Crystal record: ScAl4P3Se3 (Pmm2)

This crystal was modelled from Ga5P3Se3 (Pmm2; itself a constructed crystal) by replacing 80% of the Ga by Al in an ordered pattern, then replacing Ga by Sc.

Our DFT code relaxed the cell in r2SCAN, with our DFT code's soft PAW datasets, plane waves to 500 eV, Gaussian smearing of 0.02 eV. That geometry also served for G0W0@HSE06 (VASP). A copy was also relaxed with PBEsol (our DFT code).

Computing times, on virtual CPUs of a shared AMD EPYC server
Method | k-points | One run
r2SCAN (our DFT code) | 7×3×5 | 70 s on 1 CPU
PBEsol (our DFT code) | 7×3×5 | 39 s on 1 CPU
r2SCAN+D3(BJ)-ATM (our DFT code) | 7×3×5 | 57 s on 1 CPU
SCAN+rVV10 (VASP) | 7×3×5 | not given
RS-DDH (VASP) | 4×1×3 | not given
HSE06 (VASP) | 4×1×3 | not given
G0W0@HSE06 (VASP) | 3×1×2 | not given
evGW0@r2SCAN (VASP) | 3×1×2 | not given
One run is the wall time to compute the 11-atom cell from scratch, at fixed geometry with those k-points, plus any analysis of its bands, orbitals and charges, which differs between methods. One run of RS-DDH (VASP) leaves out the run for its permittivity.

The G0W0@HSE06 gap is rough, as its basis and k-mesh aren't fully converged. The formation energy's elemental references include orthorhombic P.

The crystal is orthorhombic, Pmm2 (No. 25), with a = 3.900 Å, b = 11.832 Å, c = 5.682 Å. Its sites are P 1c (1/2, 0, 0.715), 2g (0, 0.1791, 0.258); Sc 1a (0, 0, 0.000); Al 2g (0, 0.3406, 0.009), 2h (1/2, 0.1710, 0.496); Se 1b (0, 1/2, 0.247), 2h (1/2, 0.3371, 0.746). Sc has 4 P at 2.53 to 2.58 Å.

Band gap (eV): r2SCAN gives 0.82, G0W0@HSE06 gives 1.81, PBEsol gives 0.45
Formation energy (eV/atom): r2SCAN gives −0.910, PBEsol gives −0.711
Volume per atom (Å³): r2SCAN gives 23.84, PBEsol gives 23.42
Bulk modulus (GPa): PBEsol gives 50
Harmonic-mean electron mass (m_e): r2SCAN gives 0.621, PBEsol gives 0.542
Harmonic-mean hole mass (m_e): r2SCAN gives 0.87, PBEsol gives 0.74

In r2SCAN the gap is direct; the valence edge is mainly Se p. The self-consistent evGW0@r2SCAN in the program VASP gives a band gap of 1.86 eV.

At 0 K, r2SCAN finds no imaginary vibration at the zone centre.